Relaxed point defects in FePt8 (I4/mmm)

Each is one defect in a periodic cell, named by the atoms that it adds and removes. Nearby atoms may have rearranged, and its site needn't be the most stable one. Unless it was free, the lattice is the bulk crystal's, which may come from another functional.

One interstitial H atom (Fe4HPt32, net moment 23.1 μB), relaxed in r2SCAN with the lattice free:
37
Lattice="0 0 7.8332 0 -8.3371 15.6664 8.3371 0 15.6664" pbc="T T T"
Fe 0.004 -0.002 3.917
Pt 1.353 -1.356 5.877
Pt 0.004 -2.75 7.827
Fe 0.004 -0.002 7.82
Pt 2.742 -0.002 7.838
Pt 1.347 -1.361 9.772
Pt 0.004 -5.599 11.748
Pt 2.818 -2.821 11.745
Pt 0.004 -2.742 11.748
Pt 2.676 -0.002 11.698
Pt 5.669 -0.002 11.698
H 4.172 -0.002 12.728
Pt 1.432 -4.17 13.707
Pt 4.172 -1.498 13.757
Pt 0.004 -5.59 15.66
Pt 2.813 -5.513 15.683
Pt 2.813 -2.828 15.683
Pt 5.603 -0.002 15.671
Pt 1.347 -6.98 17.605
Pt 1.424 -4.17 17.629
Fe 4.172 -4.17 17.635
Pt 4.172 -1.432 17.617
Pt 6.998 -1.361 17.605
Pt 2.818 -5.519 19.579
Pt 5.527 -2.821 19.579
Pt 1.353 -6.984 21.543
Fe 4.172 -4.17 21.539
Pt 6.913 -4.17 21.541
Pt 6.992 -1.356 21.543
Pt 4.172 -6.843 21.59
Pt 5.532 -5.513 23.516
Pt 5.532 -2.828 23.516
Pt 4.172 -6.909 25.45
Pt 6.921 -4.17 25.462
Pt 5.527 -5.519 27.412
Pt 6.992 -6.984 29.376
Pt 6.998 -6.98 33.272
